Relaxed structures: I4/mmm Dy2O2Te(103) on F-43m InP(110)

3 cells of Dy2O2Te(103) on 4 of InP(110), with [33-1] along [1-1-1]; the film is strained by +0.7% and −2.2% in the plane and +1.2% along its normal. The learned potential PET-MAD placed the film on the substrate, for up to three pairs of terminations. DFT then relaxed up to 6 Å on each side of the interface, with the rest of the substrate held and the rest of the film rigid, and the same atoms of each slab alone.

The interface (48 Dy, 44 In, 48 O, 44 P and 24 Te atoms), relaxed in r2SCAN+rVV10:
208
Lattice="8.3241 5.886 0 -8.3241 5.886 0 0 0 57.6" pbc="T T F"
P -2.083 4.235 6.508
P 2.079 4.235 6.508
P -2.083 10.121 6.508
P 2.079 10.121 6.508
In -4.165 5.468 7.169
In -0.003 5.468 7.169
In 4.159 5.468 7.169
In -0.003 11.354 7.169
In -2.079 2.93 8.729
In 2.084 2.93 8.729
In -2.079 8.816 8.729
In 2.084 8.816 8.729
P 0.002 1.466 8.829
P -4.16 7.352 8.829
P 0.002 7.352 8.829
P 4.164 7.352 8.829
P -2.08 4.383 10.862
P 2.082 4.383 10.862
In -4.16 5.865 10.922
In 0.002 5.865 10.922
In 4.164 5.865 10.922
P -2.08 10.269 10.862
P 2.082 10.269 10.862
In 0.002 11.752 10.922
P 0 1.472 12.968
In -2.081 2.943 12.968
In 2.081 2.943 12.968
P -4.162 7.357 12.968
P 0 7.358 12.968
P 4.162 7.357 12.968
In -2.081 8.829 12.968
In 2.081 8.829 12.968
In 0 0 15.05
P -6.243 4.414 15.05
P -2.081 4.415 15.05
P 2.081 4.415 15.05
P 6.243 4.414 15.05
In -4.162 5.886 15.05
In 0 5.886 15.05
In 4.162 5.886 15.05
P 0 1.472 17.131
In -2.081 2.943 17.131
In 2.081 2.943 17.131
P -4.162 7.357 17.131
P 0 7.358 17.131
P 4.162 7.357 17.131
In -2.081 8.829 17.131
In 2.081 8.829 17.131
In 0 0 19.212
P -6.243 4.414 19.212
P -2.081 4.415 19.212
P 2.081 4.415 19.212
P 6.243 4.414 19.212
In -4.162 5.886 19.212
In 0 5.886 19.212
In 4.162 5.886 19.212
P 0 1.472 21.293
In -2.081 2.943 21.293
In 2.081 2.943 21.293
P -4.162 7.357 21.293
P 0 7.358 21.293
P 4.162 7.357 21.293
In -2.081 8.829 21.293
In 2.081 8.829 21.293
P -2.078 4.468 23.309
In 4.155 5.83 23.318
In 0.008 11.753 23.346
P 2.068 4.401 23.389
In -4.178 5.918 23.409
In 0.006 5.921 23.407
P -2.074 10.265 23.412
P 2.075 10.298 23.368
In -2.031 2.85 25.239
P 4.099 7.471 25.253
P 0.105 1.498 25.38
In 1.964 8.833 25.447
In 2.155 3.012 25.537
P -4.153 7.329 25.573
P -0.08 7.314 25.58
In -2.12 8.865 25.577
In -4.121 5.413 27.276
In 4.223 6.033 27.258
P -2.076 3.991 27.433
In -0.069 5.503 27.424
In 0.005 11.721 27.374
P 6.207 4.529 27.575
P 2.006 10.112 27.633
P 2.207 4.465 27.651
O 4.397 7.073 29.296
O -3.863 5.345 29.57
O -3.827 9.004 29.8
Te -0.21 1.317 29.931
Dy -3.074 3.191 30.011
Dy 5.304 5.055 30.248
Dy 2.399 3.225 30.317
Dy 2.362 7.143 30.323
Dy -5.975 5.167 30.352
Te -0.385 5.325 30.444
Dy -3.077 7.168 30.559
Te -0.334 9.09 30.559
O 3.193 5.206 31.009
O 3.246 9.088 30.957
O -5.207 7.125 31.102
O 1.86 3.237 32.493
O -6.421 5.163 32.526
O 1.952 7.152 32.494
Te 5.501 7.15 32.936
Dy -0.233 3.248 33.192
Te -2.941 5.174 33.221
Dy 2.693 5.173 33.195
Dy -0.183 7.175 33.184
Dy 2.722 9.108 33.188
Dy -0.211 11.024 33.181
Dy -5.673 7.154 33.252
Te -2.98 9.113 33.287
O 0.54 1.262 33.89
O 0.588 5.194 33.922
O 0.627 9.103 33.96
O -0.732 3.224 35.354
O -0.732 7.149 35.354
O -0.732 11.072 35.354
Dy 0.057 1.262 36.081
Dy -2.838 3.225 36.052
Te 2.77 3.222 36.066
Te -5.554 5.184 36.066
Dy 0.057 5.186 36.081
Dy 5.486 5.187 36.052
Dy -2.838 7.149 36.052
Te 2.77 7.146 36.066
Dy 0.057 9.11 36.081
O -2.05 5.187 36.779
O 6.274 7.149 36.779
O -2.05 9.111 36.779
O -3.351 3.224 38.222
O 4.973 5.186 38.222
O -3.351 7.149 38.222
Te 0.15 3.222 38.934
Dy -2.562 5.186 38.949
Dy 2.866 5.187 38.919
Dy -5.458 7.149 38.919
Te 0.15 7.146 38.934
Dy 5.762 7.148 38.949
Dy -2.562 9.11 38.949
Dy 2.866 9.111 38.919
Te 0.15 11.07 38.934
O 3.655 3.225 39.646
O -4.669 5.187 39.646
O 3.655 7.149 39.646
O 2.353 5.186 41.09
O -5.971 7.149 41.09
O 2.353 9.111 41.09
Dy 0.247 1.263 41.787
Te -2.47 3.222 41.801
Dy 3.142 3.224 41.816
Dy -5.182 5.186 41.816
Dy 0.247 5.187 41.787
Te 5.855 5.184 41.801
Te -2.469 7.146 41.801
Dy 3.142 7.148 41.816
Dy 0.247 9.111 41.787
O 1.035 3.225 42.514
O -7.289 5.187 42.514
O 1.035 7.149 42.514
O -0.266 1.262 43.957
O -0.266 5.186 43.957
O -0.266 9.111 43.957
Dy 0.523 3.224 44.684
Dy -2.373 5.187 44.654
Te 3.235 5.184 44.669
Te -5.089 7.146 44.669
Dy 0.523 7.148 44.684
Dy 5.951 7.149 44.654
Dy -2.373 9.111 44.654
Te 3.235 9.108 44.669
Dy 0.523 11.072 44.684
O -1.584 3.225 45.381
O 6.74 5.187 45.381
O -1.584 7.149 45.381
O -2.89 5.188 46.807
O 5.434 7.15 46.807
O -2.89 9.112 46.807
Dy 3.318 3.227 47.441
Dy -5.006 5.189 47.441
Dy 3.318 7.151 47.441
Te 0.594 1.262 47.56
Dy -2.092 3.226 47.573
Te 0.594 5.186 47.56
Dy 6.232 5.188 47.573
Dy -2.092 7.15 47.573
Te 0.594 9.11 47.56
O -4.239 3.227 48.167
O 4.085 5.189 48.167
O -4.239 7.151 48.167
O 2.826 3.228 49.644
O -5.498 5.19 49.644
O 2.826 7.152 49.644
Dy 3.644 5.19 50.294
Dy -4.68 7.152 50.294
Dy 3.644 9.114 50.294
Dy 0.774 3.229 50.403
Te -2.026 5.2 50.434
Dy 0.774 7.153 50.403
Te 6.299 7.162 50.434
Te -2.026 9.124 50.434
Dy 0.774 11.077 50.403
O 1.567 1.266 51.102
O 1.567 5.19 51.102
O 1.567 9.114 51.102

The strained slab of I4/mmm Dy2O2Te(103) alone (48 Dy, 48 O and 24 Te atoms), relaxed in r2SCAN+rVV10:
120
Lattice="8.3241 5.886 0 -8.3241 5.886 0 0 0 34.56" pbc="T T F"
O 4.437 3.223 6.56
O -3.887 5.185 6.56
O 4.437 7.147 6.56
Te -0.269 1.262 7.21
Te -0.269 5.186 7.21
Te -0.269 9.11 7.21
Dy -3.1 3.224 7.252
Dy 5.224 5.186 7.252
Dy -3.1 7.148 7.252
Dy 2.357 3.223 7.354
Dy -5.967 5.185 7.354
Dy 2.358 7.147 7.354
O 3.176 5.185 8.01
O -5.148 7.147 8.01
O 3.176 9.109 8.01
O 1.928 3.223 9.483
O -6.396 5.185 9.483
O 1.928 7.147 9.483
Dy -0.217 3.223 10.075
Te -2.915 5.184 10.087
Dy -0.217 7.147 10.075
Te 5.409 7.146 10.087
Te -2.915 9.108 10.087
Dy -0.217 11.071 10.075
Dy 2.691 5.185 10.203
Dy -5.633 7.147 10.203
Dy 2.691 9.109 10.203
O 0.576 1.261 10.84
O 0.576 5.185 10.84
O 0.576 9.109 10.84
O -0.728 3.223 12.266
O -0.728 7.147 12.266
O -0.728 11.071 12.266
Dy 0.061 1.261 12.993
Dy -2.834 3.224 12.964
Te 2.773 3.221 12.978
Te -5.551 5.183 12.978
Dy 0.061 5.185 12.993
Dy 5.49 5.186 12.964
Dy -2.834 7.147 12.964
Te 2.773 7.145 12.978
Dy 0.061 9.109 12.993
O -2.046 5.186 13.691
O 6.278 7.148 13.691
O -2.046 9.11 13.691
O -3.348 3.223 15.134
O 4.976 5.185 15.134
O -3.347 7.147 15.134
Te 0.154 3.221 15.846
Dy 2.87 5.186 15.831
Dy -5.454 7.147 15.831
Te 0.154 7.145 15.846
Dy 2.87 9.11 15.831
Te 0.154 11.069 15.846
Dy -2.558 5.185 15.861
Dy 5.766 7.147 15.861
Dy -2.558 9.109 15.861
O 3.659 3.224 16.558
O -4.665 5.186 16.558
O 3.659 7.148 16.558
O 2.357 5.185 18.002
O -5.967 7.147 18.002
O 2.357 9.109 18.002
Dy 0.251 1.262 18.699
Te -2.466 3.221 18.713
Dy 3.146 3.223 18.728
Dy -5.178 5.185 18.728
Dy 0.251 5.186 18.699
Te 5.859 5.183 18.713
Te -2.466 7.145 18.713
Dy 3.146 7.147 18.728
Dy 0.251 9.11 18.699
O 1.039 3.224 19.426
O -7.285 5.186 19.426
O 1.039 7.148 19.426
O -0.262 1.261 20.869
O -0.262 5.185 20.869
O -0.263 9.109 20.869
Dy 0.527 3.223 21.596
Dy -2.369 5.186 21.567
Te 3.239 5.183 21.581
Te -5.085 7.145 21.581
Dy 0.527 7.147 21.596
Dy 5.955 7.147 21.567
Dy -2.369 9.11 21.567
Te 3.239 9.107 21.581
Dy 0.527 11.071 21.596
O -1.58 3.224 22.294
O 6.744 5.186 22.294
O -1.58 7.148 22.294
O -2.886 5.186 23.718
O 5.438 7.148 23.718
O -2.886 9.11 23.718
Dy 3.322 3.225 24.353
Dy -5.002 5.187 24.353
Dy 3.322 7.149 24.353
Te 0.598 1.26 24.472
Dy -2.088 3.225 24.485
Te 0.598 5.184 24.472
Dy 6.236 5.187 24.485
Dy -2.088 7.149 24.485
Te 0.598 9.108 24.472
O -4.235 3.225 25.078
O 4.089 5.187 25.078
O -4.235 7.149 25.078
O 2.83 3.226 26.556
O -5.494 5.188 26.556
O 2.83 7.15 26.556
Dy 3.648 5.188 27.206
Dy -4.676 7.15 27.206
Dy 3.648 9.112 27.206
Dy 0.778 3.228 27.315
Te -2.022 5.199 27.346
Dy 0.778 7.152 27.315
Te 6.303 7.161 27.346
Te -2.022 9.123 27.346
Dy 0.778 11.076 27.315
O 1.571 1.265 28.014
O 1.571 5.189 28.014
O 1.571 9.113 28.014
